Relaxed crystal structures

Tl4AgGaTe4 (I222), relaxed in r2SCAN:
{"group": "I222", "cell": {"a": 7.164, "b": 13.961, "c": 6.958}, "sites": [["Ga", "2a", 0, 0, 0], ["Ag", "2c", 0, 0, 0.5], ["Te", "8k", 0.2056, 0.1121, 0.2235], ["Tl", "8k", 0.181, 0.3616, 0.2346]]}

Tl4AgGaTe4 (C2), relaxed in r2SCAN:
{"group": "C2", "cell": {"a": 14.368, "b": 7.114, "c": 7.016, "beta": 108.67}, "sites": [["Tl", "4c", 0.1366, 0, 0.8619], ["Tl", "4c", 0.1518, 0.3574, 0.3473], ["Ag", "2a", 0, 0.6434, 0], ["Ga", "2b", 0, 0.6833, 0.5], ["Te", "4c", 0.1091, 0.887, 0.3372], ["Te", "4c", 0.1182, 0.4776, 0.7918]]}

Tl4AgGaTe4 (P-42m), relaxed in r2SCAN:
{"group": "P-42m", "cell": {"a": 7.042, "c": 7.03}, "sites": [["Ga", "1a", 0, 0, 0], ["Ag", "1c", 0, 0, 0.5], ["Te", "4n", 0.2136, 0.2136, 0.2241], ["Tl", "4n", 0.2898, 0.2898, 0.7364]]}

Cs2TlGaTe4 (C2), relaxed in r2SCAN:
{"group": "C2", "cell": {"a": 8.574, "b": 13.021, "c": 7.077, "beta": 116.46}, "sites": [["Ga", "2a", 0, 0, 0], ["Tl", "2b", 0, 0.0105, 0.5], ["Cs", "2a", 0, 0.3749, 0], ["Cs", "2b", 0, 0.6375, 0.5], ["Te", "4c", 0.1946, 0.1198, 0.887], ["Te", "4c", 0.1909, 0.8872, 0.3387]]}

Cs2TlGaTe4 (C2/c), relaxed in r2SCAN:
{"group": "C2/c", "cell": {"a": 12.391, "b": 12.388, "c": 18.235, "beta": 99.35}, "sites": [["Cs", "8f", 0.4763, 0.1766, 0.1051], ["Cs", "8f", 0.2147, 0.0606, 0.6088], ["Ga", "8f", 0.4022, 0.1873, 0.8351], ["Tl", "8f", 0.1492, 0.0642, 0.3287], ["Te", "4e", 0, 0.913, 0.25], ["Te", "4e", 0, 0.4382, 0.25], ["Te", "8f", 0.1879, 0.4397, 0.0748], ["Te", "8f", 0.2594, 0.2, 0.2384], ["Te", "8f", 0.4594, 0.3068, 0.5738]]}

Cs4ZnGa2SnTe8 (Cc), relaxed in r2SCAN:
{"group": "Cc", "cell": {"a": 12.131, "b": 12.152, "c": 18.178, "beta": 99.56}, "sites": [["Cs", "4a", 0.468, 0.1796, 0.106], ["Cs", "4a", 0.5338, 0.1897, 0.4013], ["Cs", "4a", 0.2079, 0.0656, 0.61], ["Cs", "4a", 0.7784, 0.0591, 0.8956], ["Ga", "4a", 0.3872, 0.1901, 0.8249], ["Ga", "4a", 0.5886, 0.1863, 0.6619], ["Sn", "4a", 0.1369, 0.0616, 0.3282], ["Zn", "4a", 0.8442, 0.0695, 0.1689], ["Te", "4a", 0.9827, 0.9255, 0.2489], ["Te", "4a", -0.0046, 0.4435, 0.2505], ["Te", "4a", 0.2025, 0.4351, 0.0818], ["Te", "4a", 0.7994, 0.44, 0.4217], ["Te", "4a", 0.2514, 0.197, 0.245], ["Te", "4a", 0.7341, 0.1864, 0.2545], ["Te", "4a", 0.4475, 0.3131, 0.5778], ["Te", "4a", 0.5351, 0.306, 0.9232]]}

Cs4HgGa2GeTe8 (Cc), relaxed in r2SCAN:
{"group": "Cc", "cell": {"a": 12.135, "b": 12.186, "c": 18.219, "beta": 99.7}, "sites": [["Cs", "4a", 0.468, 0.1833, 0.102], ["Cs", "4a", 0.5323, 0.1851, 0.397], ["Cs", "4a", 0.2171, 0.0556, 0.6077], ["Cs", "4a", 0.7927, 0.0626, 0.8918], ["Ga", "4a", 0.4062, 0.1938, 0.8406], ["Ga", "4a", 0.6071, 0.1845, 0.6774], ["Hg", "4a", 0.1514, 0.0695, 0.331], ["Ge", "4a", 0.8544, 0.0654, 0.1701], ["Te", "4a", 0.9951, 0.9294, 0.239], ["Te", "4a", 0.0002, 0.4423, 0.2572], ["Te", "4a", 0.1952, 0.4533, 0.0828], ["Te", "4a", 0.7855, 0.4137, 0.4219], ["Te", "4a", 0.268, 0.1955, 0.2425], ["Te", "4a", 0.7501, 0.1896, 0.2523], ["Te", "4a", 0.4534, 0.3054, 0.5832], ["Te", "4a", 0.5415, 0.3154, 0.9306]]}

Cs4HgGa2SiTe8 (Cc), relaxed in r2SCAN:
{"group": "Cc", "cell": {"a": 12.086, "b": 12.133, "c": 18.204, "beta": 99.57}, "sites": [["Cs", "4a", 0.468, 0.1832, 0.102], ["Cs", "4a", 0.5354, 0.1868, 0.398], ["Cs", "4a", 0.2161, 0.0567, 0.6078], ["Cs", "4a", 0.7913, 0.0648, 0.8921], ["Ga", "4a", 0.405, 0.1955, 0.8402], ["Ga", "4a", 0.6083, 0.1844, 0.6787], ["Hg", "4a", 0.1496, 0.0671, 0.3308], ["Si", "4a", 0.8552, 0.066, 0.1697], ["Te", "4a", 0.9895, 0.9318, 0.2371], ["Te", "4a", -0.0004, 0.4427, 0.2575], ["Te", "4a", 0.2007, 0.4565, 0.085], ["Te", "4a", 0.7855, 0.4133, 0.4222], ["Te", "4a", 0.2685, 0.1933, 0.243], ["Te", "4a", 0.752, 0.1853, 0.2499], ["Te", "4a", 0.4522, 0.308, 0.5852], ["Te", "4a", 0.5407, 0.3164, 0.9307]]}

Cs4ZnGa2SnTe8 (P2), relaxed in r2SCAN:
{"group": "P2", "cell": {"a": 8.367, "b": 13.272, "c": 6.782, "beta": 114.78}, "sites": [["Ga", "1a", 0, 0, 0], ["Ga", "1b", 0, 0.0072, 0.5], ["Zn", "1c", 0.5, 0.4946, 0], ["Sn", "1d", 0.5, 0.5027, 0.5], ["Cs", "1a", 0, 0.3667, 0], ["Cs", "1b", 0, 0.6336, 0.5], ["Cs", "1c", 0.5, 0.8693, 0], ["Cs", "1d", 0.5, 0.1338, 0.5], ["Te", "2e", 0.1862, 0.1132, 0.8528], ["Te", "2e", 0.1828, 0.8927, 0.3515], ["Te", "2e", 0.6956, 0.6137, 0.8642], ["Te", "2e", 0.6949, 0.3827, 0.3523]]}
